Relaxed point defects in La2I3Br3 (P-6)

Each is one defect in a periodic cell, named by the atoms that it adds and removes. Nearby atoms may have rearranged, and its site needn't be the most stable one. Unless it was free, the lattice is the bulk crystal's, which may come from another functional.

One interstitial H atom (Br18HI18La12, charge +1), loosely relaxed in r2SCAN+rVV10:
49
Lattice="8.3462 0 -9.1964 -4.1731 7.228 -9.1964 4.1731 7.228 9.1964" pbc="T T T"
Br 2.161 7.226 -16.114
La 4.139 7.122 -13.737
Br 2.078 7.275 -11.507
Br 5.216 8.979 -11.535
Br 5.183 5.325 -11.403
I 2.36 4.363 -9.18
I -0.781 6.99 -9.226
I 7.525 7.19 -9.227
La 4.129 7.253 -9.185
I 2.563 10.228 -9.188
I 6.488 11.499 -9.214
I 6.832 3.02 -9.024
H 8.316 2.305 -7.811
Br -2.959 8.924 -6.958
La 0.012 4.777 -6.881
Br 5.165 5.457 -6.87
Br 2.053 7.275 -6.882
Br 5.221 9.002 -6.88
La 4.146 12.014 -6.889
Br 9.344 12.531 -6.862
La 8.299 5.181 -6.812
I 6.848 3.033 -4.688
I 2.335 4.352 -4.56
I -0.83 7.083 -4.599
La 4.131 7.239 -4.574
I 2.588 10.216 -4.609
I 6.521 11.55 -4.587
I 7.542 7.218 -4.475
Br 0.971 12.524 -2.371
La 8.298 4.801 -2.284
La 0.026 4.855 -2.275
Br 5.134 5.37 -2.296
Br 2.067 7.293 -2.288
Br 5.242 8.995 -2.264
La 4.184 11.995 -2.306
Br 1.091 1.739 -2.195
Br 10.453 7.271 -2.239
La 0.035 14.192 -0.068
I 7.562 7.052 0.022
La 4.175 7.235 0.016
I 2.614 10.226 0
I 2.273 4.448 0.09
Br 5.13 5.406 2.323
Br 2.07 7.428 2.342
Br 5.288 9.001 2.311
I 2.275 4.419 4.567
I 7.574 7.059 4.592
La 4.194 7.256 4.617
I 2.653 10.241 4.683

One interstitial H atom (Br18HI18La12, charge -1), relaxed in r2SCAN+rVV10:
49
Lattice="8.3462 0 -9.1964 -4.1731 7.228 -9.1964 4.1731 7.228 9.1964" pbc="T T T"
La 3.918 7.256 -13.802
H 1.945 7.406 -13.796
Br 5.167 5.39 -11.497
Br 5.261 8.993 -11.503
Br 2.058 7.266 -11.237
I 6.797 3.03 -9.235
I 7.603 7.071 -9.192
La 4.212 7.198 -9.198
I 2.634 10.257 -9.167
I 6.531 11.525 -9.225
I 2.342 4.294 -9.143
I -0.806 7.055 -9.149
La -0.023 4.813 -6.867
La 8.348 4.773 -6.898
Br 5.176 5.37 -6.899
Br 2.113 7.276 -6.915
Br -3.095 9.008 -6.909
Br 5.295 8.987 -6.888
La 4.202 12.068 -6.908
Br 9.322 12.599 -6.891
I 6.75 3.054 -4.598
I 2.347 4.345 -4.599
I -0.723 7.036 -4.607
I 7.581 7.057 -4.596
La 4.177 7.221 -4.609
I 2.625 10.24 -4.605
I 6.477 11.572 -4.59
Br 1.108 1.758 -2.308
La -0.017 4.833 -2.319
La 8.352 4.766 -2.306
Br 5.142 5.37 -2.306
Br 2.105 7.291 -2.297
Br 10.442 7.259 -2.297
Br 5.271 8.989 -2.304
La 4.199 12.058 -2.271
Br 1.005 12.576 -2.3
I 2.343 4.361 -0.017
I 7.521 7.049 -0.048
La 4.172 7.212 -0.002
I 2.619 10.226 0.011
La 0.018 14.42 -0.006
Br 10.393 7.281 2.04
Br 5.162 5.366 2.293
Br 2.092 7.267 2.305
Br 5.266 8.974 2.314
I 2.353 4.334 4.592
I 7.546 7.057 4.604
La 4.188 7.199 4.604
I 2.597 10.219 4.61

One interstitial H atom (Br18HI18La12, atomic moments summing to 0.6 μB), loosely relaxed in r2SCAN+rVV10:
49
Lattice="8.3462 0 -9.1964 -4.1731 7.228 -9.1964 4.1731 7.228 9.1964" pbc="T T T"
La 4.032 7.228 -13.802
H 1.587 7.476 -13.798
Br 5.157 5.397 -11.494
Br 5.232 8.975 -11.512
Br 2.095 7.252 -11.323
I 6.803 3.007 -9.222
I 2.349 4.332 -9.153
I -0.789 7.05 -9.176
I 7.573 7.056 -9.199
La 4.214 7.201 -9.17
I 2.622 10.228 -9.179
I 6.543 11.549 -9.24
La -0.015 4.812 -6.873
La 8.348 4.786 -6.902
Br 5.18 5.373 -6.893
Br 2.107 7.281 -6.892
Br -3.111 8.984 -6.894
Br 5.298 8.985 -6.886
La 4.208 12.013 -6.924
Br 9.322 12.615 -6.896
I 6.754 3.005 -4.6
I 2.337 4.37 -4.598
I 7.564 7.042 -4.599
I -0.789 7.058 -4.598
La 4.179 7.212 -4.598
I 2.651 10.229 -4.599
I 6.521 11.579 -4.59
Br 1.037 12.623 -2.356
Br 1.117 1.752 -2.334
La -0.006 4.821 -2.309
La 8.344 4.78 -2.302
Br 5.156 5.375 -2.297
Br 2.103 7.286 -2.302
Br 10.448 7.263 -2.297
Br 5.284 8.979 -2.294
La 4.204 12.009 -2.261
I 2.347 4.354 0.004
I 7.543 7.035 -0.018
La 4.177 7.207 0.002
I 2.612 10.226 0.013
La 0.042 14.429 -0.037
Br 10.439 7.257 2.118
Br 5.195 5.398 2.342
Br 2.097 7.265 2.298
Br 5.269 8.974 2.324
I 2.336 4.358 4.592
I 7.653 7.077 4.596
La 4.14 7.233 4.593
I 2.598 10.227 4.603
